Relaxed structures from a DFT study of an N dangling bond (backed by two Si) near the interface of Si3N4 on Si(001)

They can include metastable forms and reference structures, such as a clean host or a free molecule. Learned potentials proposed many of the starting structures, and made any amorphous part.

A reaction's end (H19N72Si163, net moment 1 μB), relaxed in r2SCAN:
254
Lattice="11.5491 0 0 0 11.5491 0 0.5542 0.4135 28.1478" pbc="T T T"
N 6.864 3.529 0.028
Si 6.557 8.947 0.044
N 11.409 5.024 0.096
N 6.558 10.636 0.121
H 0.132 5.98 0.295
N 4.039 3.935 0.466
N 4.162 0.219 0.573
Si 9.721 0.454 0.798
Si 9.927 4.557 0.979
Si 9.72 8.465 0.965
Si 2.485 3.443 1.144
Si 5.645 3.797 1.215
Si 2.554 11.513 1.236
Si 5.653 11.415 1.413
Si 2.863 7.694 1.565
Si 5.234 7.835 1.588
Si 9.972 2.367 2.219
Si 2.119 5.615 2.395
Si 9.773 6.387 2.377
Si 5.899 5.797 2.52
Si 9.64 10.202 2.483
Si 5.997 1.918 2.58
Si 2.167 9.659 2.617
Si 2.274 1.796 2.711
Si 5.736 9.694 2.948
Si 8.042 2.163 3.729
Si 0.175 6.05 3.722
Si 0.205 2.148 3.792
Si 7.884 6.046 3.782
Si 0.097 9.888 3.786
Si 3.978 5.776 3.901
Si 7.841 9.856 3.965
Si 4.154 1.934 4.062
Si 3.86 9.755 4.244
Si 0.184 4.103 5.124
Si 7.939 4.077 5.128
Si 0.169 0.23 5.207
Si 7.907 0.277 5.237
Si 0.172 7.927 5.154
Si 7.859 7.888 5.247
Si 4.061 3.925 5.315
Si 3.958 7.708 5.324
Si 4.023 0.139 5.514
Si 9.833 4.056 6.532
Si 9.817 0.187 6.616
Si 2.071 4.032 6.569
Si 6.032 4.031 6.574
Si 2.029 7.85 6.619
Si 5.937 7.843 6.607
Si 9.813 7.861 6.563
Si 2.022 0.207 6.696
Si 6.029 0.196 6.701
Si 9.818 2.154 7.934
Si 9.817 5.951 7.945
Si 2.044 2.157 7.994
Si 5.99 2.152 7.997
Si 2.059 5.934 7.964
Si 5.974 5.935 7.965
Si 2.073 9.771 7.98
Si 5.98 9.76 7.982
Si 9.811 9.771 7.96
Si 4.014 2.158 9.302
Si 7.918 2.154 9.334
Si 11.717 5.935 9.343
Si 4.013 5.959 9.29
Si 7.892 5.951 9.32
Si 7.89 9.743 9.348
Si 4.025 9.778 9.31
Si 11.694 2.155 9.36
Si 11.722 9.748 9.358
Si 4.021 0.188 10.599
Si 7.896 0.185 10.612
Si 11.721 0.178 10.632
Si 4.003 4.074 10.686
Si 7.886 4.072 10.725
Si 4.019 7.849 10.702
Si 7.877 7.822 10.746
Si 11.721 4.066 10.75
Si 11.731 7.82 10.751
Si 5.953 0.225 11.926
Si 2.108 0.206 11.961
Si 5.917 4.089 12.048
Si 9.804 11.673 11.973
Si 2.116 4.083 12.102
Si 9.802 4.076 12.099
Si 2.123 7.834 12.125
Si 5.921 7.831 12.103
Si 9.801 7.786 12.112
Si 5.885 2.129 13.315
Si 9.809 2.061 13.27
Si 2.078 9.858 13.333
Si 5.979 9.873 13.279
Si 2.149 2.105 13.355
Si 9.8 9.76 13.358
Si 2.145 5.934 13.606
Si 5.884 5.916 13.563
Si 9.806 5.922 13.599
Si 7.856 2.022 14.529
Si 11.731 2.025 14.594
Si 4.05 10.023 14.574
Si 7.865 9.74 14.678
Si 11.711 9.781 14.716
Si 4.029 2.195 14.792
Si 7.813 5.848 14.922
Si 11.766 5.928 14.99
Si 4.03 5.929 15.118
Si 7.852 11.721 15.923
Si 4.125 8.223 15.975
Si 11.644 11.727 16.021
Si 4.016 0.282 16.127
Si 7.872 3.744 16.076
Si 11.723 3.793 16.096
Si 7.773 7.868 16.147
Si 11.842 7.981 16.247
Si 4.001 3.807 16.573
H 9.614 9.791 17.13
Si 9.684 0.681 17.284
Si 9.802 3.155 17.28
Si 9.742 8.303 17.306
Si 2.362 8.682 17.395
Si 6.032 11.701 17.388
Si 1.994 11.789 17.398
Si 5.911 8.532 17.467
Si 6.178 3.22 17.641
Si 1.814 3.31 17.729
N 6.077 10.134 18.184
N 2.111 10.248 18.257
N 1.631 1.642 18.479
N 6.285 1.552 18.453
N 2.776 7.432 18.544
N 5.663 7.376 18.741
H 6.391 6.669 18.806
N 9.815 3.999 18.869
N 6.659 4.337 18.942
N 1.346 4.526 18.936
H 11.586 7.174 18.895
H 6.812 10.099 18.902
N 4.028 5.099 19.433
Si 4.186 6.832 19.403
N 11.13 9.891 19.441
Si 9.927 11.157 19.401
Si 1.358 7.329 19.532
Si 9.819 8.714 19.611
Si 8.236 4.067 19.667
Si 11.34 4.25 19.755
Si 1.244 10.149 19.787
Si 0.785 1.368 20.046
N 8.746 10.079 20.119
N 10.672 0.872 20.225
Si 6.426 1.686 20.212
Si 5.381 4.303 20.186
Si 2.48 4.892 20.26
H 10.051 1.654 20.401
N 1.634 8.731 20.541
N 7.836 2.617 20.608
N 5.116 2.707 20.696
N 0.513 2.926 20.654
N 1.752 6.331 20.811
N 1.594 11.536 20.802
H 4.007 10.25 20.866
N 9.292 7.758 20.978
H 6.127 8.662 21.033
N 8.401 5.046 21.082
N 4.165 7.173 21.179
N 10.96 5.067 21.266
N 6 0.561 21.499
Si 2.586 7.724 21.517
H 6.527 5.795 21.605
Si 8.349 9.214 21.594
N 5.79 5.104 21.665
Si 9.602 6.15 21.678
N 6.622 9.216 21.731
N 3.099 4.376 21.81
N 3.992 10.396 21.877
Si 11.256 3.486 22.041
Si 8.308 3.586 21.989
Si 4.894 1.796 22.15
Si 4.293 5.705 22.21
Si 2.658 11.477 22.219
Si 5.705 10.572 22.285
N 3.179 1.577 22.354
N 9.792 2.773 22.377
H 11.584 8.755 22.465
Si 2.512 3.107 22.831
H 11.027 11.565 22.795
N 11.297 7.957 23.021
N 2.41 8.074 23.1
N 0.828 3.039 23.214
N 8.966 9.536 23.224
N 9.289 6.411 23.413
N 7.997 3.802 23.702
N 5.446 2.031 23.811
Si 9.816 8.079 23.821
N 2.098 10.843 23.793
N 10.894 11.518 23.805
N 8.227 0.939 23.851
Si 9.112 2.409 23.898
N 4.221 5.947 23.915
Si 1.097 7.423 23.907
N 6.056 10.82 23.996
N 1.358 5.784 24.086
H 4.432 7.926 24.229
Si 9.23 11.075 24.173
Si 2.659 9.251 24.292
Si 6.593 0.879 24.439
N 3.087 3.526 24.372
H 0.597 5.273 24.524
Si 8.393 5.32 24.474
Si 2.827 5.2 24.741
N 4.294 8.826 24.681
Si 11.991 2.741 24.837
Si 0.801 11.539 24.767
N 7.045 6.295 24.883
Si 5.498 5.635 25.016
N 10.283 2.507 25.067
Si 4.471 2.792 25.065
N 1.381 8.441 25.287
Si 5.556 9.769 25.279
N 1.3 1.482 25.528
N 10.093 8.393 25.545
N 5.242 4.134 25.79
N 11.95 4.081 25.902
N 8.812 10.832 25.851
N 9.116 4.88 26.008
N 11.892 10.713 26.141
N 6.585 1.008 26.184
Si 10.308 3.718 26.247
Si 11.656 9.036 26.249
N 3.932 1.726 26.311
N 6.982 8.835 26.279
Si 6.772 7.071 26.441
Si 8.817 9.22 26.351
N 2.816 5.336 26.483
N 4.756 10.58 26.516
N 5.196 6.513 26.566
H 3.11 8.188 26.831
Si 2.313 1.709 26.935
Si 5.046 0.632 26.998
H 4.037 10.045 26.982
Si 8.008 11.934 27.029
Si 4.444 5.059 27.07
Si 1.421 4.57 27.159
H 10.26 3.251 27.63
H 3.07 8.363 27.568
Si 8.588 5.081 27.678
N 7.793 6.58 27.688
Si 12.005 11.069 27.821
N 9.043 1.321 27.899
N 2.064 3.174 27.933
N 11.607 9.24 28.018
N 2.046 11.874 27.991
H 7.756 2.974 28.12
H 8.384 7.31 28.074
N 8.843 8.998 28.062

A reaction's end (H19N72Si163, net moment 1 μB), relaxed in r2SCAN:
254
Lattice="11.5491 0 0 0 11.5491 0 0.5542 0.4135 28.1478" pbc="T T T"
N 6.889 3.582 0.027
N 11.438 4.994 0.118
N 6.592 10.651 0.109
H 0.157 5.956 0.29
N 4.048 3.925 0.468
N 4.192 0.222 0.564
Si 9.752 0.406 0.796
Si 9.783 8.438 0.907
Si 9.942 4.56 0.975
Si 2.499 3.431 1.14
Si 5.66 3.834 1.203
Si 2.581 11.495 1.223
Si 2.751 7.692 1.345
Si 5.126 7.896 1.421
Si 5.708 11.449 1.403
Si 9.977 2.34 2.239
Si 2.122 5.633 2.365
Si 5.882 5.881 2.425
Si 9.812 6.388 2.412
Si 9.672 10.127 2.515
Si 6.017 1.95 2.569
Si 2.166 9.622 2.58
Si 2.289 1.779 2.702
Si 5.731 9.665 2.861
Si 8.048 2.162 3.734
Si 0.2 6.021 3.73
Si 7.867 6.069 3.733
Si 0.225 2.132 3.792
Si 0.124 9.875 3.791
Si 3.992 5.788 3.861
Si 7.821 9.832 3.927
Si 4.168 1.934 4.047
Si 3.875 9.733 4.188
Si 0.195 4.088 5.135
Si 7.929 4.095 5.103
Si 0.175 0.219 5.213
Si 7.9 0.256 5.216
Si 0.187 7.912 5.159
Si 7.859 7.881 5.238
Si 4.071 3.94 5.282
Si 3.967 7.704 5.304
Si 4.023 0.115 5.476
Si 9.826 4.059 6.515
Si 9.81 0.175 6.6
Si 2.089 4.029 6.561
Si 6.031 4.031 6.558
Si 2.045 7.846 6.614
Si 5.939 7.836 6.596
Si 9.816 7.858 6.55
Si 2.036 0.199 6.685
Si 6.022 0.179 6.679
Si 9.807 2.149 7.915
Si 9.818 5.949 7.937
Si 5.986 2.142 7.974
Si 2.056 2.151 7.982
Si 2.07 5.93 7.958
Si 5.975 5.929 7.958
Si 2.08 9.767 7.975
Si 5.979 9.753 7.973
Si 9.811 9.766 7.952
Si 7.911 2.148 9.32
Si 4.02 2.152 9.295
Si 11.693 2.152 9.337
Si 7.893 5.949 9.313
Si 11.721 5.934 9.332
Si 4.018 5.956 9.287
Si 7.889 9.738 9.341
Si 11.724 9.746 9.348
Si 4.029 9.773 9.307
Si 4.022 0.184 10.596
Si 7.893 0.182 10.605
Si 11.72 0.178 10.62
Si 4.004 4.069 10.679
Si 7.882 4.066 10.715
Si 11.72 4.061 10.735
Si 4.02 7.846 10.699
Si 7.876 7.819 10.74
Si 11.733 7.819 10.743
Si 5.952 0.223 11.925
Si 2.106 0.206 11.955
Si 5.917 4.086 12.044
Si 9.803 11.673 11.965
Si 2.114 4.08 12.094
Si 9.802 4.073 12.088
Si 2.122 7.832 12.12
Si 5.921 7.829 12.101
Si 9.802 7.785 12.105
Si 5.882 2.128 13.313
Si 9.809 2.062 13.264
Si 2.073 9.857 13.329
Si 5.976 9.869 13.279
Si 2.146 2.105 13.351
Si 9.798 9.759 13.353
Si 2.141 5.932 13.6
Si 5.882 5.914 13.56
Si 9.805 5.92 13.591
Si 7.855 2.024 14.527
Si 11.728 2.026 14.595
Si 4.045 10.022 14.575
Si 7.863 9.738 14.676
Si 11.707 9.78 14.716
Si 4.024 2.196 14.792
Si 7.812 5.849 14.918
Si 11.763 5.927 14.987
Si 4.025 5.929 15.116
Si 7.851 11.722 15.918
Si 4.116 8.222 15.979
Si 11.638 11.728 16.021
Si 4.01 0.282 16.126
Si 7.872 3.747 16.074
Si 11.719 3.794 16.099
Si 7.769 7.868 16.149
Si 11.837 7.979 16.248
Si 3.996 3.811 16.573
H 9.61 9.789 17.126
Si 9.679 0.68 17.287
Si 9.798 3.157 17.286
Si 9.738 8.302 17.311
Si 2.353 8.681 17.404
Si 6.03 11.706 17.383
Si 1.987 11.79 17.404
Si 5.904 8.534 17.471
Si 6.175 3.228 17.639
Si 1.808 3.315 17.738
N 6.075 10.139 18.177
N 2.1 10.249 18.26
N 6.285 1.559 18.441
N 1.624 1.645 18.48
N 2.767 7.438 18.556
N 5.65 7.385 18.749
H 6.388 6.692 18.836
N 9.808 4.001 18.874
N 6.654 4.343 18.941
N 1.339 4.53 18.945
H 11.585 7.182 18.912
H 6.798 10.103 18.907
N 4.017 5.106 19.441
Si 4.175 6.839 19.42
N 11.121 9.888 19.444
Si 9.918 11.154 19.407
Si 1.354 7.335 19.556
Si 9.809 8.713 19.619
Si 8.229 4.072 19.674
Si 11.333 4.251 19.765
Si 1.234 10.15 19.797
Si 0.778 1.369 20.051
N 8.737 10.079 20.124
N 10.663 0.877 20.218
Si 6.415 1.694 20.202
Si 5.372 4.307 20.183
Si 2.471 4.894 20.274
H 10.041 1.657 20.402
N 7.824 2.621 20.61
N 1.632 8.737 20.558
N 5.098 2.708 20.679
N 0.508 2.927 20.661
N 1.751 6.335 20.831
H 3.989 10.284 20.846
N 1.581 11.538 20.803
N 9.278 7.757 20.98
N 8.397 5.046 21.091
H 6.107 8.647 21.063
N 4.159 7.174 21.197
N 10.954 5.066 21.275
N 5.984 0.565 21.474
Si 2.583 7.737 21.548
H 6.522 5.786 21.614
Si 8.339 9.213 21.604
N 5.782 5.098 21.666
Si 9.597 6.154 21.692
N 6.61 9.224 21.736
N 3.09 4.364 21.82
N 3.977 10.398 21.862
Si 11.251 3.484 22.05
Si 8.303 3.583 21.996
Si 4.878 1.797 22.135
Si 4.285 5.695 22.219
Si 2.637 11.461 22.234
Si 5.687 10.587 22.263
N 3.167 1.566 22.361
N 9.788 2.767 22.377
H 11.574 8.757 22.495
Si 2.5 3.094 22.844
H 10.99 11.567 22.805
N 11.281 7.947 23.031
N 2.4 8.079 23.132
N 0.814 3.026 23.226
N 8.95 9.528 23.231
N 9.277 6.412 23.421
N 8 3.794 23.71
N 8.23 0.929 23.842
N 5.451 2.05 23.785
N 2.062 10.823 23.791
N 10.864 11.516 23.816
Si 9.111 2.397 23.9
N 4.215 5.925 23.921
Si 1.083 7.408 23.916
Si 9.805 8.081 23.85
N 6.026 10.863 23.973
N 1.352 5.763 24.077
H 4.452 7.988 24.133
Si 9.208 11.051 24.195
Si 6.603 0.911 24.432
N 3.072 3.505 24.39
Si 2.638 9.239 24.373
H 0.589 5.254 24.512
Si 8.391 5.316 24.48
Si 2.819 5.189 24.745
N 4.303 8.848 24.652
Si 0.77 11.523 24.766
Si 11.977 2.726 24.853
N 7.033 6.265 24.893
Si 5.486 5.612 25.026
N 10.266 2.51 25.085
Si 4.468 2.761 25.057
Si 5.601 9.751 25.209
N 1.358 8.388 25.315
N 1.285 1.462 25.536
N 10.072 8.405 25.56
N 5.218 4.106 25.803
N 11.943 4.064 25.92
N 8.777 10.812 25.867
N 9.125 4.911 26.017
N 11.855 10.7 26.145
N 6.633 1.099 26.172
N 3.941 1.595 26.245
N 6.972 8.798 26.208
H 2.523 10.188 26.23
Si 10.295 3.729 26.258
Si 11.638 9.011 26.262
Si 6.769 7.05 26.449
H 3.258 10.093 26.361
N 2.808 5.336 26.485
Si 8.812 9.209 26.472
N 5.187 6.498 26.571
N 5.108 10.444 26.681
Si 2.329 1.672 26.919
Si 5.121 0.603 26.989
Si 8.032 11.944 27.022
Si 4.433 5.05 27.072
Si 1.433 4.547 27.158
H 10.223 3.275 27.65
Si 8.6 5.159 27.685
N 7.784 6.636 27.715
Si 6.276 9.656 27.734
Si 12.037 11.029 27.827
N 9.076 1.308 27.925
N 2.112 3.152 27.907
N 11.729 9.222 28.045
N 2.041 11.881 28.01
H 7.759 3.026 28.08
H 8.292 7.473 28.101
H 2.893 8.268 28.073
N 8.97 8.925 28.1

A reaction's end (H19N72Si163, net moment 1 μB), relaxed in r2SCAN:
254
Lattice="11.5491 0 0 0 11.5491 0 0.5542 0.4135 28.1478" pbc="T T T"
N 6.891 3.587 0.032
H 2.301 7.672 -0.001
N 11.442 5.002 0.126
N 6.598 10.652 0.115
H 0.174 5.957 0.318
N 4.048 3.936 0.473
N 4.199 0.236 0.569
Si 9.764 0.403 0.8
Si 9.795 8.438 0.902
Si 9.944 4.565 0.98
Si 2.504 3.429 1.15
Si 5.662 3.838 1.209
Si 2.589 11.495 1.224
Si 2.752 7.642 1.406
Si 5.125 7.895 1.424
Si 5.714 11.452 1.408
Si 9.982 2.339 2.245
Si 2.131 5.6 2.424
Si 5.887 5.882 2.434
Si 9.819 6.388 2.422
Si 9.679 10.12 2.518
Si 6.021 1.952 2.574
Si 2.166 9.613 2.575
Si 2.295 1.773 2.709
Si 5.732 9.665 2.863
Si 8.053 2.16 3.74
Si 7.873 6.066 3.741
Si 0.229 2.13 3.799
Si 0.198 6.011 3.754
Si 0.129 9.87 3.796
Si 4.01 5.771 3.889
Si 7.824 9.828 3.929
Si 4.175 1.929 4.055
Si 3.875 9.727 4.189
Si 7.935 4.091 5.112
Si 0.178 0.214 5.217
Si 7.903 0.252 5.218
Si 0.195 4.078 5.151
Si 0.19 7.909 5.169
Si 7.863 7.88 5.244
Si 4.083 3.926 5.304
Si 3.971 7.701 5.312
Si 4.026 0.107 5.48
Si 9.827 4.053 6.527
Si 9.813 0.172 6.605
Si 2.094 4.024 6.571
Si 6.042 4.022 6.573
Si 2.049 7.843 6.622
Si 5.943 7.834 6.603
Si 9.818 7.856 6.558
Si 2.039 0.196 6.69
Si 6.026 0.174 6.683
Si 9.809 2.143 7.924
Si 9.821 5.946 7.944
Si 2.059 2.146 7.99
Si 5.993 2.134 7.985
Si 2.073 5.927 7.965
Si 5.979 5.927 7.965
Si 5.983 9.75 7.98
Si 2.083 9.765 7.981
Si 9.813 9.764 7.959
Si 4.024 2.149 9.301
Si 7.915 2.142 9.33
Si 11.696 2.149 9.344
Si 7.896 5.947 9.32
Si 11.724 5.932 9.338
Si 4.022 5.954 9.293
Si 7.892 9.736 9.348
Si 4.032 9.772 9.313
Si 11.727 9.744 9.353
Si 4.025 0.182 10.602
Si 7.896 0.178 10.613
Si 11.722 0.176 10.626
Si 4.007 4.066 10.684
Si 7.885 4.064 10.721
Si 11.722 4.059 10.74
Si 4.022 7.844 10.704
Si 7.879 7.817 10.747
Si 11.735 7.818 10.748
Si 5.955 0.222 11.931
Si 2.108 0.205 11.96
Si 5.919 4.086 12.049
Si 9.806 11.671 11.971
Si 2.116 4.079 12.098
Si 9.804 4.072 12.093
Si 2.125 7.832 12.125
Si 5.923 7.828 12.106
Si 9.804 7.784 12.111
Si 5.884 2.127 13.318
Si 9.81 2.06 13.268
Si 2.075 9.857 13.333
Si 5.978 9.87 13.283
Si 2.148 2.104 13.355
Si 9.8 9.759 13.358
Si 2.143 5.932 13.604
Si 5.884 5.914 13.565
Si 9.807 5.919 13.595
Si 7.857 2.025 14.531
Si 11.729 2.026 14.597
Si 4.047 10.024 14.578
Si 7.865 9.74 14.68
Si 11.71 9.781 14.719
Si 4.026 2.197 14.795
Si 7.814 5.85 14.922
Si 11.765 5.927 14.991
Si 4.027 5.929 15.12
Si 7.852 11.723 15.922
Si 4.118 8.225 15.98
Si 11.639 11.729 16.024
Si 4.011 0.284 16.13
Si 7.873 3.748 16.078
Si 11.72 3.794 16.101
Si 7.77 7.87 16.15
Si 11.837 7.981 16.25
Si 3.997 3.811 16.577
H 9.611 9.793 17.126
Si 9.68 0.683 17.289
Si 9.799 3.159 17.288
Si 9.738 8.306 17.312
Si 2.355 8.685 17.402
Si 6.03 11.708 17.387
Si 1.988 11.792 17.406
Si 5.905 8.536 17.471
Si 6.177 3.229 17.642
Si 1.808 3.312 17.738
N 6.075 10.14 18.181
N 2.101 10.251 18.263
N 6.286 1.561 18.446
N 1.624 1.645 18.485
N 2.769 7.436 18.549
N 5.653 7.384 18.746
H 6.391 6.69 18.833
N 9.81 4.002 18.877
N 6.657 4.345 18.944
N 1.34 4.527 18.944
H 11.582 7.174 18.898
H 6.799 10.104 18.91
N 4.02 5.105 19.439
Si 4.178 6.838 19.413
N 11.119 9.894 19.446
Si 9.917 11.161 19.41
Si 1.351 7.33 19.54
Si 9.805 8.719 19.619
Si 8.231 4.074 19.677
Si 11.335 4.253 19.768
Si 1.233 10.152 19.797
Si 0.778 1.372 20.056
N 8.734 10.086 20.124
N 10.663 0.88 20.224
Si 6.417 1.697 20.207
Si 5.375 4.312 20.187
Si 2.474 4.891 20.271
H 10.042 1.661 20.411
N 1.626 8.732 20.545
N 7.827 2.624 20.614
N 5.101 2.714 20.684
N 0.511 2.93 20.667
N 1.748 6.332 20.817
N 1.581 11.538 20.81
H 3.984 10.278 20.853
N 9.272 7.762 20.979
N 8.398 5.049 21.093
H 6.102 8.651 21.072
N 4.157 7.177 21.189
N 10.954 5.071 21.277
N 5.984 0.571 21.48
Si 2.578 7.729 21.527
H 6.525 5.792 21.618
Si 8.336 9.22 21.604
N 5.782 5.106 21.669
Si 9.596 6.16 21.694
N 6.608 9.232 21.739
N 3.091 4.373 21.822
N 3.976 10.403 21.867
Si 8.305 3.588 22
Si 4.883 1.806 22.142
Si 11.252 3.49 22.054
Si 4.285 5.705 22.22
Si 2.643 11.475 22.235
Si 5.686 10.594 22.269
N 3.17 1.577 22.364
N 9.79 2.772 22.382
H 11.562 8.748 22.474
Si 2.501 3.105 22.848
H 10.996 11.572 22.811
N 11.268 7.941 23.015
N 2.388 8.068 23.109
N 0.816 3.036 23.232
N 8.95 9.537 23.229
N 9.271 6.417 23.422
N 8.001 3.8 23.714
N 8.232 0.932 23.844
N 5.455 2.06 23.79
Si 9.798 8.088 23.848
N 2.078 10.837 23.806
N 10.873 11.517 23.821
Si 9.111 2.402 23.904
N 4.213 5.943 23.924
Si 1.069 7.407 23.903
N 6.014 10.873 23.979
N 1.346 5.768 24.086
H 4.41 7.956 24.233
Si 9.212 11.057 24.198
Si 2.623 9.238 24.318
Si 6.605 0.918 24.439
N 3.077 3.518 24.391
H 0.588 5.259 24.533
Si 8.388 5.322 24.484
Si 2.818 5.199 24.749
N 4.272 8.868 24.663
Si 0.778 11.533 24.778
Si 11.977 2.735 24.858
N 7.033 6.274 24.899
Si 5.486 5.623 25.03
N 10.267 2.516 25.089
Si 4.472 2.775 25.059
Si 5.572 9.771 25.217
N 1.347 8.413 25.284
N 1.292 1.474 25.538
N 10.071 8.416 25.555
N 5.219 4.12 25.807
N 11.942 4.07 25.929
N 8.776 10.816 25.869
N 9.124 4.917 26.021
N 6.642 1.116 26.178
N 6.961 8.807 26.214
N 11.858 10.713 26.151
N 3.946 1.615 26.251
Si 10.293 3.734 26.263
Si 11.638 9.027 26.254
N 2.807 5.346 26.488
Si 6.766 7.061 26.455
Si 8.808 9.214 26.472
N 5.182 6.511 26.572
N 5.111 10.475 26.682
H 2.662 9.358 26.841
Si 2.334 1.686 26.923
H 2.997 10.016 26.853
Si 8.036 0.398 27.027
Si 5.125 0.622 26.992
Si 4.432 5.061 27.078
Si 1.434 4.557 27.166
H 10.216 3.277 27.654
Si 8.6 5.166 27.69
N 7.781 6.641 27.72
Si 6.262 9.671 27.732
Si 12.055 11.03 27.828
N 9.086 1.304 27.931
N 2.115 3.163 27.914
N 11.74 9.221 28.039
N 2.051 11.896 28.009
H 7.759 3.031 28.082
H 8.29 7.478 28.107
N 8.98 8.923 28.098
